Relaxed structures from a DFT study of Al(CH3CH(CH3)O)(CH3) adsorbed on Al-terminated Al3Ti(110)

They can include metastable forms and reference structures, such as a clean host or a free molecule. Learned potentials proposed many of the starting structures, and made any amorphous part.

A slab (Al67C4H10OTi18), relaxed in rev-vdW-DF2 with the first 48 atoms held:
100
Lattice="10.842 0 0 -2.7105 12.9145 0 0 0 25" pbc="T T F"
Al 1.355 2.152 6
Al 4.066 2.152 6
Al 6.776 2.152 6
Al 9.487 2.152 6
Al -1.355 6.457 6
Al 1.355 6.457 6
Al 4.066 6.457 6
Al 6.776 6.457 6
Al -1.355 10.762 6
Al 1.355 10.762 6
Al 4.066 10.762 6
Al 6.776 10.762 6
Al 0 0 7.355
Ti 2.711 0 7.355
Al 5.421 0 7.355
Ti 8.132 0 7.355
Ti 0 4.305 7.355
Al 2.71 4.305 7.355
Ti 5.421 4.305 7.355
Al 8.132 4.305 7.355
Al 0 8.61 7.355
Ti 2.711 8.61 7.355
Al 5.421 8.61 7.355
Ti 8.131 8.61 7.355
Al 1.355 2.152 8.71
Al 4.066 2.152 8.71
Al 6.776 2.152 8.71
Al 9.487 2.152 8.71
Al -1.355 6.457 8.71
Al 1.355 6.457 8.71
Al 4.066 6.457 8.71
Al 6.776 6.457 8.71
Al -1.355 10.762 8.71
Al 1.355 10.762 8.71
Al 4.066 10.762 8.71
Al 6.776 10.762 8.71
Ti 0 0 10.066
Al 2.711 0 10.066
Ti 5.421 0 10.066
Al 8.132 0 10.066
Al 0 4.305 10.066
Ti 2.71 4.305 10.066
Al 5.421 4.305 10.066
Ti 8.132 4.305 10.066
Ti 0 8.61 10.066
Al 2.711 8.61 10.066
Ti 5.421 8.61 10.066
Al 8.131 8.61 10.066
Al 4.06 2.148 11.418
Al 6.768 2.15 11.41
Al 1.353 2.16 11.383
Al 9.482 2.156 11.408
Al -1.354 6.459 11.407
Al 1.357 6.459 11.41
Al 4.067 6.456 11.409
Al 6.779 6.453 11.409
Al -1.358 10.765 11.381
Al 1.349 10.762 11.434
Al 4.065 10.759 11.377
Al 6.776 10.759 11.408
Ti 8.123 -0.001 12.779
Ti -0.007 4.312 12.786
Ti 5.416 4.294 12.795
Ti 2.723 8.617 12.785
Ti 8.136 8.609 12.78
Ti -0.024 12.906 12.797
Al 10.807 0.019 12.915
Al 2.707 12.874 12.924
Al 2.707 4.298 12.978
Al 8.124 4.305 12.969
Al 0.015 8.643 12.982
Al 5.434 8.588 12.955
Al 1.309 2.178 14.006
Al 4.113 10.741 14.002
Al -1.41 10.758 13.986
Al 4.066 2.129 14.062
Al 6.766 2.138 14.063
Al 9.465 2.15 14.064
Al -1.351 6.461 14.058
Al 1.361 6.465 14.06
Al 4.06 6.457 14.063
Al 6.776 6.455 14.065
Al 6.771 10.764 14.061
Al 1.434 10.718 14.201
Al -0.039 12.755 15.493
O 1.121 11.354 15.953
H 2.227 8.947 16.613
H 3.713 11.048 16.851
H 1.087 1.201 17.035
H 0.517 9.03 17.12
C 1.891 0.465 17.199
C 1.531 9.398 17.338
C 1.585 10.915 17.268
H 2.981 12.575 17.413
C 2.969 11.482 17.539
H 2.649 0.952 17.835
H -1.253 12.546 17.777
H 0.869 11.342 17.989
H 1.815 9.055 18.345
H 3.281 11.246 18.567

A slab (Al67C4H10OTi18), relaxed in rev-vdW-DF2 with the first 48 atoms held:
100
Lattice="10.842 0 0 -2.7105 12.9145 0 0 0 25" pbc="T T F"
Al 1.355 2.152 6
Al 4.066 2.152 6
Al 6.776 2.152 6
Al 9.487 2.152 6
Al -1.355 6.457 6
Al 1.355 6.457 6
Al 4.066 6.457 6
Al 6.776 6.457 6
Al -1.355 10.762 6
Al 1.355 10.762 6
Al 4.066 10.762 6
Al 6.776 10.762 6
Al 0 0 7.355
Ti 2.711 0 7.355
Al 5.421 0 7.355
Ti 8.132 0 7.355
Ti 0 4.305 7.355
Al 2.71 4.305 7.355
Ti 5.421 4.305 7.355
Al 8.132 4.305 7.355
Al 0 8.61 7.355
Ti 2.711 8.61 7.355
Al 5.421 8.61 7.355
Ti 8.131 8.61 7.355
Al 1.355 2.152 8.71
Al 4.066 2.152 8.71
Al 6.776 2.152 8.71
Al 9.487 2.152 8.71
Al -1.355 6.457 8.71
Al 1.355 6.457 8.71
Al 4.066 6.457 8.71
Al 6.776 6.457 8.71
Al -1.355 10.762 8.71
Al 1.355 10.762 8.71
Al 4.066 10.762 8.71
Al 6.776 10.762 8.71
Ti 0 0 10.066
Al 2.711 0 10.066
Ti 5.421 0 10.066
Al 8.132 0 10.066
Al 0 4.305 10.066
Ti 2.71 4.305 10.066
Al 5.421 4.305 10.066
Ti 8.132 4.305 10.066
Ti 0 8.61 10.066
Al 2.711 8.61 10.066
Ti 5.421 8.61 10.066
Al 8.131 8.61 10.066
Al 1.347 2.15 11.409
Al 9.48 2.149 11.418
Al 4.061 2.155 11.409
Al 6.774 2.159 11.383
Al -1.354 6.456 11.409
Al 1.358 6.453 11.409
Al 4.067 6.459 11.407
Al 6.778 6.46 11.412
Al -1.356 10.759 11.381
Al 1.355 10.759 11.407
Al 4.063 10.766 11.386
Al 6.771 10.763 11.43
Ti 2.703 -0.001 12.781
Ti -0.005 4.293 12.795
Ti 5.415 4.312 12.787
Ti 2.715 8.609 12.78
Ti 8.144 8.617 12.788
Ti 5.396 12.907 12.795
Al 5.388 0.016 12.917
Al 8.131 12.877 12.912
Al 2.703 4.306 12.968
Al 8.127 4.297 12.98
Al 0.014 8.59 12.953
Al 5.434 8.64 12.98
Al 6.73 2.175 14.008
Al -1.302 10.739 14.008
Al 4.016 10.758 13.998
Al 1.346 2.141 14.061
Al 9.486 2.122 14.065
Al 4.045 2.15 14.064
Al 1.355 6.456 14.065
Al 4.069 6.46 14.057
Al 6.783 6.468 14.065
Al 9.482 6.458 14.063
Al 1.355 10.764 14.061
Al 6.853 10.722 14.178
Al 5.4 12.741 15.506
O 6.633 11.384 15.928
H 8.271 10.403 16.68
H -2.121 12.849 16.715
H 6.296 0.989 16.932
C 7.498 11.094 17.069
C 7.224 0.441 17.163
C 8.169 12.373 17.541
H 7.862 1.123 17.749
H 6.21 9.486 17.733
H 4.241 12.509 17.814
H 10.137 0.172 17.931
C 6.695 10.383 18.144
H -1.958 12.151 18.347
H 5.92 11.044 18.558
H 7.357 10.072 18.965

A slab (Al67C4H10OTi18), relaxed in rev-vdW-DF2 with the first 48 atoms held:
100
Lattice="10.842 0 0 -2.7105 12.9145 0 0 0 25" pbc="T T F"
Al 1.355 2.152 6
Al 4.066 2.152 6
Al 6.776 2.152 6
Al 9.487 2.152 6
Al -1.355 6.457 6
Al 1.355 6.457 6
Al 4.066 6.457 6
Al 6.776 6.457 6
Al -1.355 10.762 6
Al 1.355 10.762 6
Al 4.066 10.762 6
Al 6.776 10.762 6
Al 0 0 7.355
Ti 2.711 0 7.355
Al 5.421 0 7.355
Ti 8.132 0 7.355
Ti 0 4.305 7.355
Al 2.71 4.305 7.355
Ti 5.421 4.305 7.355
Al 8.132 4.305 7.355
Al 0 8.61 7.355
Ti 2.711 8.61 7.355
Al 5.421 8.61 7.355
Ti 8.131 8.61 7.355
Al 1.355 2.152 8.71
Al 4.066 2.152 8.71
Al 6.776 2.152 8.71
Al 9.487 2.152 8.71
Al -1.355 6.457 8.71
Al 1.355 6.457 8.71
Al 4.066 6.457 8.71
Al 6.776 6.457 8.71
Al -1.355 10.762 8.71
Al 1.355 10.762 8.71
Al 4.066 10.762 8.71
Al 6.776 10.762 8.71
Ti 0 0 10.066
Al 2.711 0 10.066
Ti 5.421 0 10.066
Al 8.132 0 10.066
Al 0 4.305 10.066
Ti 2.71 4.305 10.066
Al 5.421 4.305 10.066
Ti 8.132 4.305 10.066
Ti 0 8.61 10.066
Al 2.711 8.61 10.066
Ti 5.421 8.61 10.066
Al 8.131 8.61 10.066
Al 4.059 2.149 11.418
Al 6.768 2.15 11.41
Al 1.353 2.16 11.383
Al 9.482 2.156 11.409
Al -1.354 6.46 11.407
Al 1.357 6.46 11.411
Al 4.067 6.456 11.409
Al 6.779 6.453 11.409
Al -1.358 10.765 11.381
Al 1.349 10.763 11.435
Al 4.065 10.759 11.377
Al 6.776 10.759 11.408
Ti 8.123 0 12.778
Ti -0.007 4.313 12.786
Ti 5.416 4.294 12.795
Ti 2.723 8.618 12.785
Ti 8.136 8.609 12.779
Ti -0.025 12.907 12.796
Al 10.807 0.019 12.915
Al 2.707 12.875 12.922
Al 2.706 4.299 12.978
Al 8.124 4.306 12.969
Al 0.016 8.645 12.983
Al 5.434 8.589 12.954
Al 1.308 2.179 14.006
Al 4.114 10.742 14
Al -1.41 10.757 13.988
Al 4.066 2.128 14.062
Al 6.766 2.139 14.063
Al 9.465 2.15 14.065
Al -1.352 6.461 14.057
Al 1.361 6.467 14.062
Al 4.06 6.457 14.063
Al 6.776 6.456 14.065
Al 6.772 10.765 14.061
Al 1.434 10.723 14.205
Al -0.051 12.759 15.491
O 1.118 11.366 15.954
H 2.569 9.145 16.631
H 3.727 11.466 16.806
H 1.053 1.183 17.03
H 0.867 8.99 17.143
C 1.874 0.467 17.196
C 1.653 11.009 17.267
C 1.818 9.502 17.354
H 2.788 12.858 17.404
C 2.943 11.775 17.517
H 2.623 0.976 17.826
H -1.248 12.542 17.782
H 0.89 11.336 17.993
H 2.149 9.217 18.363
H 3.309 11.581 18.536

A slab (Al67C4H10OTi18), relaxed in rev-vdW-DF2 with the first 48 atoms held:
100
Lattice="10.842 0 0 -2.7105 12.9145 0 0 0 25" pbc="T T F"
Al 1.355 2.152 6
Al 4.066 2.152 6
Al 6.776 2.152 6
Al 9.487 2.152 6
Al -1.355 6.457 6
Al 1.355 6.457 6
Al 4.066 6.457 6
Al 6.776 6.457 6
Al -1.355 10.762 6
Al 1.355 10.762 6
Al 4.066 10.762 6
Al 6.776 10.762 6
Al 0 0 7.355
Ti 2.711 0 7.355
Al 5.421 0 7.355
Ti 8.132 0 7.355
Ti 0 4.305 7.355
Al 2.71 4.305 7.355
Ti 5.421 4.305 7.355
Al 8.132 4.305 7.355
Al 0 8.61 7.355
Ti 2.711 8.61 7.355
Al 5.421 8.61 7.355
Ti 8.131 8.61 7.355
Al 1.355 2.152 8.71
Al 4.066 2.152 8.71
Al 6.776 2.152 8.71
Al 9.487 2.152 8.71
Al -1.355 6.457 8.71
Al 1.355 6.457 8.71
Al 4.066 6.457 8.71
Al 6.776 6.457 8.71
Al -1.355 10.762 8.71
Al 1.355 10.762 8.71
Al 4.066 10.762 8.71
Al 6.776 10.762 8.71
Ti 0 0 10.066
Al 2.711 0 10.066
Ti 5.421 0 10.066
Al 8.132 0 10.066
Al 0 4.305 10.066
Ti 2.71 4.305 10.066
Al 5.421 4.305 10.066
Ti 8.132 4.305 10.066
Ti 0 8.61 10.066
Al 2.711 8.61 10.066
Ti 5.421 8.61 10.066
Al 8.131 8.61 10.066
Al 9.485 2.15 11.412
Al 1.354 2.151 11.407
Al 4.063 2.157 11.409
Al 6.775 2.154 11.409
Al -1.353 6.45 11.383
Al 1.36 6.454 11.409
Al 4.074 6.46 11.409
Al 6.783 6.461 11.419
Al -1.352 10.758 11.386
Al 1.355 10.765 11.407
Al 4.066 10.765 11.381
Al 6.781 10.761 11.43
Ti 2.706 0.001 12.78
Ti 0.006 4.297 12.787
Ti 5.426 4.316 12.795
Ti 2.718 8.611 12.78
Ti 8.156 8.618 12.795
Ti 5.408 12.907 12.787
Al 0.033 8.593 12.918
Al 5.422 8.647 12.912
Al 5.407 0.02 12.952
Al 2.718 4.304 12.968
Al 8.136 4.312 12.98
Al 8.118 12.884 12.979
Al -1.309 6.434 14.008
Al -1.305 10.766 13.997
Al 4.013 10.785 14.008
Al 1.352 2.149 14.057
Al 9.48 2.142 14.065
Al 4.066 2.154 14.065
Al 6.781 2.151 14.063
Al 1.376 6.459 14.065
Al 4.075 6.469 14.061
Al 6.777 6.488 14.065
Al 1.356 10.76 14.061
Al 6.7 10.803 14.177
Al 8.15 8.784 15.506
O 6.924 10.147 15.927
H 4.814 8.724 16.724
H 5.309 11.161 16.685
H -0.905 7.584 16.939
C 6.07 10.456 17.072
C 9.026 8.162 17.166
C 5.376 9.191 17.548
H 7.392 12.04 17.726
H 8.37 7.506 17.762
H -1.518 9.008 17.806
H 6.106 8.464 17.938
C 6.892 11.153 18.142
H 4.667 9.428 18.355
H 7.656 10.478 18.552
H 6.24 11.478 18.966

A slab (Al67C4H10OTi18), relaxed in rev-vdW-DF2 with the first 48 atoms held:
100
Lattice="10.842 0 0 -2.7105 12.9145 0 0 0 25" pbc="T T F"
Al 1.355 2.152 6
Al 4.066 2.152 6
Al 6.776 2.152 6
Al 9.487 2.152 6
Al -1.355 6.457 6
Al 1.355 6.457 6
Al 4.066 6.457 6
Al 6.776 6.457 6
Al -1.355 10.762 6
Al 1.355 10.762 6
Al 4.066 10.762 6
Al 6.776 10.762 6
Al 0 0 7.355
Ti 2.711 0 7.355
Al 5.421 0 7.355
Ti 8.132 0 7.355
Ti 0 4.305 7.355
Al 2.71 4.305 7.355
Ti 5.421 4.305 7.355
Al 8.132 4.305 7.355
Al 0 8.61 7.355
Ti 2.711 8.61 7.355
Al 5.421 8.61 7.355
Ti 8.131 8.61 7.355
Al 1.355 2.152 8.71
Al 4.066 2.152 8.71
Al 6.776 2.152 8.71
Al 9.487 2.152 8.71
Al -1.355 6.457 8.71
Al 1.355 6.457 8.71
Al 4.066 6.457 8.71
Al 6.776 6.457 8.71
Al -1.355 10.762 8.71
Al 1.355 10.762 8.71
Al 4.066 10.762 8.71
Al 6.776 10.762 8.71
Ti 0 0 10.066
Al 2.711 0 10.066
Ti 5.421 0 10.066
Al 8.132 0 10.066
Al 0 4.305 10.066
Ti 2.71 4.305 10.066
Al 5.421 4.305 10.066
Ti 8.132 4.305 10.066
Ti 0 8.61 10.066
Al 2.711 8.61 10.066
Ti 5.421 8.61 10.066
Al 8.131 8.61 10.066
Al 1.355 2.15 11.408
Al 9.486 2.149 11.377
Al 4.063 2.155 11.38
Al 6.77 2.152 11.434
Al 1.35 6.461 11.408
Al 4.064 6.464 11.383
Al 6.77 6.453 11.418
Al 9.479 6.455 11.41
Al -1.352 10.758 11.409
Al 1.356 10.764 11.407
Al 4.067 10.764 11.41
Al 6.778 10.76 11.409
Ti 8.145 0.007 12.784
Ti -0.009 4.304 12.779
Ti 5.397 4.296 12.798
Ti 2.704 8.617 12.786
Ti 8.127 8.599 12.795
Ti 0.004 12.913 12.779
Al 2.676 4.324 12.915
Al 8.129 4.264 12.924
Al 5.436 0.034 12.982
Al -0.007 8.61 12.969
Al 5.417 8.603 12.978
Al -2.698 12.893 12.954
Al 4.011 2.147 13.986
Al 9.535 2.131 14.002
Al 4.02 6.482 14.007
Al 1.35 2.155 14.061
Al 6.777 6.433 14.062
Al 9.477 6.443 14.063
Al 1.334 6.455 14.064
Al -1.355 10.76 14.065
Al 1.359 10.766 14.058
Al 4.071 10.77 14.061
Al 6.771 10.762 14.063
Al 6.855 2.108 14.201
Al 5.379 4.144 15.493
O 6.537 2.741 15.952
H 7.738 0.377 16.612
H 9.136 2.544 16.847
H 3.799 5.506 17.039
H 6.025 0.393 17.113
C 4.6 4.767 17.2
C 7.023 0.799 17.336
C 7.017 2.317 17.267
H 8.343 4.033 17.424
C 8.377 2.939 17.541
H 4.164 3.933 17.776
H 5.36 5.249 17.838
H 6.283 2.715 17.988
H 7.317 0.468 18.343
H 8.701 2.708 18.567
